Relaxed surfaces of PtMg (P4/mmm)

Miller indices refer to the conventional cell with roughly a = 3.0 Å, c = 3.3 Å. A slab's termination, or an adsorbate's site, needn't be the most stable one. Unless it was free, the lattice is the bulk crystal's, which may come from another functional.

A (101) slab (4 Mg and 4 Pt atoms), relaxed in r2SCAN:
8
Lattice="2.9747 0 0 0 4.5874 0 0 0 21.1135" pbc="T T F"
Mg 1.487 0.895 7.025
Pt 0 3.189 7.313
Pt 0 0.904 9.344
Mg 1.487 3.199 9.499
Mg 1.487 0.918 11.615
Pt 0 3.213 11.77
Pt 0 0.928 13.801
Mg 1.487 3.222 14.088

A (101) slab with H added as an adsorbate (1 H, 16 Mg and 16 Pt atoms), relaxed in r2SCAN with the first 16 atoms held:
33
Lattice="5.9494 4.5874 0 -5.9494 4.5874 0 0 0 21.1135" pbc="T T F"
Mg -4.462 5.482 5.775
Mg -1.487 5.482 5.775
Mg 1.487 5.482 5.775
Mg 4.462 5.482 5.775
Pt -2.975 3.189 6.063
Pt 0 3.189 6.063
Pt 2.975 3.189 6.063
Pt 0 7.776 6.063
Pt 0 0.904 8.094
Pt -2.975 5.491 8.094
Pt 0 5.491 8.094
Pt 2.975 5.491 8.094
Mg -1.487 3.199 8.249
Mg 1.487 3.199 8.249
Mg -1.487 7.787 8.249
Mg 1.487 7.787 8.249
Mg -1.489 5.507 10.349
Mg 4.464 5.507 10.349
Mg -4.462 5.507 10.4
Mg 1.487 5.507 10.369
Pt -2.976 3.223 10.528
Pt 0.001 3.207 10.528
Pt 2.974 3.207 10.528
Pt 0.002 7.81 10.528
Pt -0.034 5.515 12.541
Pt 3.008 5.515 12.541
Pt -0.043 0.928 12.632
Pt -2.932 5.515 12.632
Mg 1.487 3.267 12.833
Mg 1.487 7.764 12.834
Mg -1.487 3.222 12.865
Mg -1.488 7.809 12.865
H -4.462 5.509 13.521

A (101) slab with H added as an adsorbate (1 H, 16 Mg and 16 Pt atoms), relaxed in r2SCAN with the first 16 atoms held:
33
Lattice="5.9494 4.5874 0 -5.9494 4.5874 0 0 0 21.1135" pbc="T T F"
Mg -4.462 5.482 5.775
Mg -1.487 5.482 5.775
Mg 1.487 5.482 5.775
Mg 4.462 5.482 5.775
Pt -2.975 3.189 6.063
Pt 0 3.189 6.063
Pt 2.975 3.189 6.063
Pt 0 7.776 6.063
Pt 0 0.904 8.094
Pt -2.975 5.491 8.094
Pt 0 5.491 8.094
Pt 2.975 5.491 8.094
Mg -1.487 3.199 8.249
Mg 1.487 3.199 8.249
Mg -1.487 7.787 8.249
Mg 1.487 7.787 8.249
Mg -4.479 5.617 10.36
Mg -1.47 5.617 10.36
Mg 1.498 5.623 10.362
Mg 4.452 5.623 10.362
Pt -2.975 3.362 10.513
Pt 0.001 3.363 10.531
Pt -0.001 7.95 10.531
Pt 2.975 3.299 10.562
Pt -0.047 1.263 12.548
Pt 0.047 5.851 12.548
Pt 2.975 5.846 12.561
Pt -2.975 5.896 12.582
Mg -4.464 3.57 12.833
Mg -1.486 3.57 12.833
Mg 1.476 3.567 12.875
Mg 4.473 3.567 12.875
H -2.975 4.915 13.881

A (101) slab (16 Mg and 16 Pt atoms), relaxed in r2SCAN with the first 16 atoms held:
32
Lattice="5.9494 4.5874 0 -5.9494 4.5874 0 0 0 21.1135" pbc="T T F"
Mg -4.462 5.482 5.775
Mg -1.487 5.482 5.775
Mg 1.487 5.482 5.775
Mg 4.462 5.482 5.775
Pt -2.975 3.189 6.063
Pt 0 3.189 6.063
Pt 2.975 3.189 6.063
Pt 0 7.776 6.063
Pt 0 0.904 8.094
Pt -2.975 5.491 8.094
Pt 0 5.491 8.094
Pt 2.975 5.491 8.094
Mg -1.487 3.199 8.249
Mg 1.487 3.199 8.249
Mg -1.487 7.787 8.249
Mg 1.487 7.787 8.249
Mg -4.462 5.523 10.364
Mg -1.487 5.523 10.364
Mg 1.487 5.523 10.364
Mg 4.462 5.523 10.364
Pt -2.975 3.234 10.53
Pt 0 3.234 10.53
Pt 2.975 3.234 10.531
Pt 0 7.821 10.53
Pt 0 0.959 12.55
Pt -2.975 5.546 12.55
Pt 0 5.547 12.55
Pt 2.975 5.547 12.549
Mg -1.487 3.253 12.857
Mg 1.488 3.253 12.859
Mg -1.488 7.84 12.859
Mg 1.487 7.84 12.857

A (101) slab with CO added as an adsorbate (1 C, 16 Mg, 1 O and 16 Pt atoms), relaxed in r2SCAN with the first 16 atoms held:
34
Lattice="5.9494 4.5874 0 -5.9494 4.5874 0 0 0 21.1135" pbc="T T F"
Mg -4.462 5.482 5.775
Mg -1.487 5.482 5.775
Mg 1.487 5.482 5.775
Mg 4.462 5.482 5.775
Pt -2.975 3.189 6.063
Pt 0 3.189 6.063
Pt 2.975 3.189 6.063
Pt 0 7.776 6.063
Pt 0 0.904 8.094
Pt -2.975 5.491 8.094
Pt 0 5.491 8.094
Pt 2.975 5.491 8.094
Mg -1.487 3.199 8.249
Mg 1.487 3.199 8.249
Mg -1.487 7.787 8.249
Mg 1.487 7.787 8.249
Mg -1.486 5.504 10.331
Mg 4.46 5.504 10.331
Mg -4.462 5.505 10.388
Mg 1.487 5.505 10.387
Pt -2.972 3.239 10.537
Pt -0.002 3.187 10.538
Pt 2.977 3.187 10.538
Pt -0.003 7.827 10.537
Pt -0.114 5.518 12.546
Pt 3.089 5.518 12.546
Pt 0.035 0.931 12.709
Pt -3.011 5.519 12.709
Mg 1.487 3.387 12.802
Mg 1.487 7.649 12.799
Mg -1.488 3.226 12.887
Mg -1.487 7.813 12.887
C -4.462 5.504 14.125
O -4.462 5.5 15.303

A (101) slab with CO added as an adsorbate (1 C, 16 Mg, 1 O and 16 Pt atoms), relaxed in r2SCAN with the first 16 atoms held:
34
Lattice="5.9494 4.5874 0 -5.9494 4.5874 0 0 0 21.1135" pbc="T T F"
Mg -4.462 5.482 5.775
Mg -1.487 5.482 5.775
Mg 1.487 5.482 5.775
Mg 4.462 5.482 5.775
Pt -2.975 3.189 6.063
Pt 0 3.189 6.063
Pt 2.975 3.189 6.063
Pt 0 7.776 6.063
Pt 0 0.904 8.094
Pt -2.975 5.491 8.094
Pt 0 5.491 8.094
Pt 2.975 5.491 8.094
Mg -1.487 3.199 8.249
Mg 1.487 3.199 8.249
Mg -1.487 7.787 8.249
Mg 1.487 7.787 8.249
Mg -4.445 5.512 10.359
Mg -1.473 5.512 10.36
Mg 1.473 5.512 10.36
Mg 4.445 5.512 10.359
Pt -2.974 3.222 10.528
Pt 2.974 3.222 10.528
Pt 0 3.152 10.569
Pt 0 7.875 10.566
Pt -2.947 5.534 12.547
Pt 2.947 5.534 12.547
Pt 0 5.535 12.563
Pt 0 0.954 12.751
Mg -1.505 3.281 12.834
Mg 1.505 3.281 12.834
Mg -1.506 7.791 12.829
Mg 1.506 7.791 12.829
C 0 0.929 14.611
O 0 0.917 15.762
